Relaxed surfaces of SrNi2Ge (P63/mmc)

Miller indices refer to the conventional cell with roughly a = 4.1 Å, c = 10.5 Å. A slab's termination, or an adsorbate's site, needn't be the most stable one. Unless it was free, the lattice is the bulk crystal's, which may come from another functional.

A (0001) slab with Sr beyond the crystal's formula (Ge2Ni4Sr3), relaxed in r2SCAN:
9
Lattice="4.0956 0 0 -2.0478 3.5469 0 0 0 25.8772" pbc="T T F"
Sr 2.048 1.182 7.827
Ni 0 2.365 9.918
Ge 0 0 10.34
Ni 2.048 1.182 10.686
Sr 0 2.365 12.939
Ni 2.048 1.182 15.191
Ge 0 0 15.538
Ni 0 2.365 15.959
Sr 2.048 1.182 18.05

A (0001) slab with GeSr3 beyond the crystal's formula (Ge6Ni10Sr8), relaxed in r2SCAN:
24
Lattice="4.0956 0 0 0 7.0938 0 0 0 31.1158" pbc="T T F"
Sr 2.048 1.16 7.884
Sr 0 4.756 8.212
Ni 0 2.254 9.876
Ni 2.048 5.846 10.145
Ge 2.048 3.458 10.223
Ge 0 7.028 10.483
Ni 2.048 1.13 10.753
Sr 0 2.371 12.892
Sr 2.048 5.92 13.03
Ni 2.048 1.183 15.187
Ni 0 4.732 15.225
Ge 0 0 15.558
Ge 2.048 3.547 15.558
Ni 0 2.361 15.891
Ni 2.048 5.911 15.928
Sr 2.048 1.174 18.086
Sr 0 4.723 18.224
Ni 2.048 5.964 20.363
Ge 0 0.066 20.633
Ge 2.048 3.636 20.893
Ni 2.048 1.248 20.971
Ni 0 4.84 21.24
Sr 0 2.338 22.904
Sr 2.048 5.934 23.232
